Relaxed surfaces of AsSc3Te2 (R-3m)

Miller indices refer to the conventional cell with roughly a = 4.0 Å, c = 30.4 Å. A slab's termination, or an adsorbate's site, needn't be the most stable one. Unless it was free, the lattice is the bulk crystal's, which may come from another functional.

A (01-12) slab (3 As, 9 Sc and 6 Te atoms), relaxed in RPBE:
18
Lattice="4.0685 0 0 0 10.5555 0 0 0 24.8631" pbc="T T F"
Te 0 2.107 7.372
Sc 2.034 0.109 8.485
As 0 8.941 8.964
Sc 2.034 3.396 9.058
Sc 2.034 7.41 9.923
Te 0 5.18 10.34
Te 2.034 1.36 11.063
Sc 0 9.827 11.69
Sc 0 2.926 12.432
As 2.034 8.203 12.432
Sc 0 6.58 13.173
Te 2.034 4.491 13.8
Te 0 0.672 14.523
Sc 2.034 8.997 14.94
Sc 2.034 2.456 15.805
As 0 7.465 15.9
Sc 2.034 5.742 16.378
Te 0 3.744 17.492

A (01-12) slab with H added as an adsorbate (6 As, 1 H, 18 Sc and 12 Te atoms), relaxed in RPBE with the first 24 atoms held:
37
Lattice="8.137 0 0 0 10.5555 0 0 0 24.8631" pbc="T T F"
Te 0 2.107 6.122
Te 4.069 2.107 6.122
Sc 2.034 0.109 7.235
Sc 6.103 0.109 7.235
As 0 8.941 7.714
As 4.069 8.941 7.714
Sc 2.034 3.396 7.808
Sc 6.103 3.396 7.808
Sc 2.034 7.41 8.673
Sc 6.103 7.41 8.673
Te 0 5.18 9.09
Te 4.069 5.18 9.09
Te 2.034 1.36 9.813
Te 6.103 1.36 9.813
Sc 0 9.827 10.44
Sc 4.069 9.827 10.44
Sc 0 2.926 11.182
Sc 4.069 2.926 11.182
As 2.034 8.203 11.182
As 6.103 8.203 11.182
Sc 0 6.58 11.923
Sc 4.069 6.58 11.923
Te 2.034 4.491 12.55
Te 6.103 4.491 12.55
Te 0.069 0.686 13.147
Te 3.999 0.686 13.147
Sc 2.034 8.986 13.694
Sc 6.103 9.154 13.86
Sc 2.034 2.444 14.533
Sc 6.103 2.087 14.681
As 4.075 7.459 14.655
As 8.13 7.459 14.655
Sc 2.034 5.728 15.13
Sc 6.103 5.716 15.121
H 6.103 0.167 15.277
Te 4.084 3.691 16.205
Te 8.121 3.691 16.205

A (01-12) slab with H added as an adsorbate (6 As, 1 H, 18 Sc and 12 Te atoms), relaxed in RPBE with the first 24 atoms held:
37
Lattice="8.137 0 0 0 10.5555 0 0 0 24.8631" pbc="T T F"
Te 0 2.107 6.122
Te 4.069 2.107 6.122
Sc 2.034 0.109 7.235
Sc 6.103 0.109 7.235
As 0 8.941 7.714
As 4.069 8.941 7.714
Sc 2.034 3.396 7.808
Sc 6.103 3.396 7.808
Sc 2.034 7.41 8.673
Sc 6.103 7.41 8.673
Te 0 5.18 9.09
Te 4.069 5.18 9.09
Te 2.034 1.36 9.813
Te 6.103 1.36 9.813
Sc 0 9.827 10.44
Sc 4.069 9.827 10.44
Sc 0 2.926 11.182
Sc 4.069 2.926 11.182
As 2.034 8.203 11.182
As 6.103 8.203 11.182
Sc 0 6.58 11.923
Sc 4.069 6.58 11.923
Te 2.034 4.491 12.55
Te 6.103 4.491 12.55
Te 0.014 0.666 13.256
Te 4.055 0.666 13.256
Sc 2.034 8.984 13.691
Sc 6.103 9.006 13.685
Sc 6.103 2.426 14.533
Sc 2.034 2.467 14.555
As 4.088 7.458 14.618
As 8.118 7.458 14.618
Sc 6.103 5.731 15.145
Sc 2.034 5.835 15.484
Te 4.098 3.677 16.225
Te 8.107 3.677 16.225
H 2.034 6.3 17.25

A (01-12) slab with OH added as an adsorbate (6 As, 1 H, 1 O, 18 Sc and 12 Te atoms), relaxed in RPBE with the first 24 atoms held:
38
Lattice="8.137 0 0 0 10.5555 0 0 0 24.8631" pbc="T T F"
Te 0 2.107 6.122
Te 4.069 2.107 6.122
Sc 2.034 0.109 7.235
Sc 6.103 0.109 7.235
As 0 8.941 7.714
As 4.069 8.941 7.714
Sc 2.034 3.396 7.808
Sc 6.103 3.396 7.808
Sc 2.034 7.41 8.673
Sc 6.103 7.41 8.673
Te 0 5.18 9.09
Te 4.069 5.18 9.09
Te 2.034 1.36 9.813
Te 6.103 1.36 9.813
Sc 0 9.827 10.44
Sc 4.069 9.827 10.44
Sc 0 2.926 11.182
Sc 4.069 2.926 11.182
As 2.034 8.203 11.182
As 6.103 8.203 11.182
Sc 0 6.58 11.923
Sc 4.069 6.58 11.923
Te 2.034 4.491 12.55
Te 6.103 4.491 12.55
Te 8.068 0.702 13.148
Te 4.133 0.692 13.159
Sc 6.105 8.99 13.69
Sc 2.042 9.13 13.937
Sc 6.102 2.441 14.528
As 4.073 7.442 14.658
As 0.006 7.45 14.67
Sc 2.038 1.981 14.85
Sc 2.041 5.697 15.116
Sc 6.106 5.718 15.128
O 2.042 0.06 15.624
Te 0.015 3.678 16.228
Te 4.062 3.689 16.229
H 1.646 10.351 16.47

A (01-12) slab with OH added as an adsorbate (6 As, 1 H, 1 O, 18 Sc and 12 Te atoms), relaxed in RPBE with the first 24 atoms held:
38
Lattice="8.137 0 0 0 10.5555 0 0 0 24.8631" pbc="T T F"
Te 0 2.107 6.122
Te 4.069 2.107 6.122
Sc 2.034 0.109 7.235
Sc 6.103 0.109 7.235
As 0 8.941 7.714
As 4.069 8.941 7.714
Sc 2.034 3.396 7.808
Sc 6.103 3.396 7.808
Sc 2.034 7.41 8.673
Sc 6.103 7.41 8.673
Te 0 5.18 9.09
Te 4.069 5.18 9.09
Te 2.034 1.36 9.813
Te 6.103 1.36 9.813
Sc 0 9.827 10.44
Sc 4.069 9.827 10.44
Sc 0 2.926 11.182
Sc 4.069 2.926 11.182
As 2.034 8.203 11.182
As 6.103 8.203 11.182
Sc 0 6.58 11.923
Sc 4.069 6.58 11.923
Te 2.034 4.491 12.55
Te 6.103 4.491 12.55
Te 0.019 0.659 13.256
Te 4.052 0.659 13.256
Sc 2.036 8.97 13.693
Sc 6.105 8.997 13.691
Sc 6.105 2.419 14.513
Sc 2.036 2.475 14.54
As 4.085 7.439 14.611
As 8.125 7.438 14.613
Sc 6.104 5.727 15.132
Sc 2.038 5.904 15.732
Te 4.108 3.657 16.228
Te 8.101 3.659 16.229
O 2.045 6.477 17.502
H 2.046 6.413 18.463

A (01-12) slab (6 As, 18 Sc and 12 Te atoms), relaxed in RPBE with the first 24 atoms held:
36
Lattice="8.137 0 0 0 10.5555 0 0 0 24.8631" pbc="T T F"
Te 0 2.107 6.122
Te 4.069 2.107 6.122
Sc 2.034 0.109 7.235
Sc 6.103 0.109 7.235
As 0 8.941 7.714
As 4.069 8.941 7.714
Sc 2.034 3.396 7.808
Sc 6.103 3.396 7.808
Sc 2.034 7.41 8.673
Sc 6.103 7.41 8.673
Te 0 5.18 9.09
Te 4.069 5.18 9.09
Te 2.034 1.36 9.813
Te 6.103 1.36 9.813
Sc 0 9.827 10.44
Sc 4.069 9.827 10.44
Sc 0 2.926 11.182
Sc 4.069 2.926 11.182
As 2.034 8.203 11.182
As 6.103 8.203 11.182
Sc 0 6.58 11.923
Sc 4.069 6.58 11.923
Te 2.034 4.491 12.55
Te 6.103 4.491 12.55
Te 0.003 0.679 13.281
Te 4.065 0.679 13.283
Sc 2.034 9.002 13.692
Sc 6.103 8.997 13.689
Sc 2.034 2.464 14.57
Sc 6.103 2.457 14.561
As 0.001 7.468 14.655
As 4.068 7.468 14.655
Sc 2.034 5.741 15.134
Sc 6.103 5.742 15.129
Te 0.001 3.735 16.254
Te 4.068 3.736 16.254
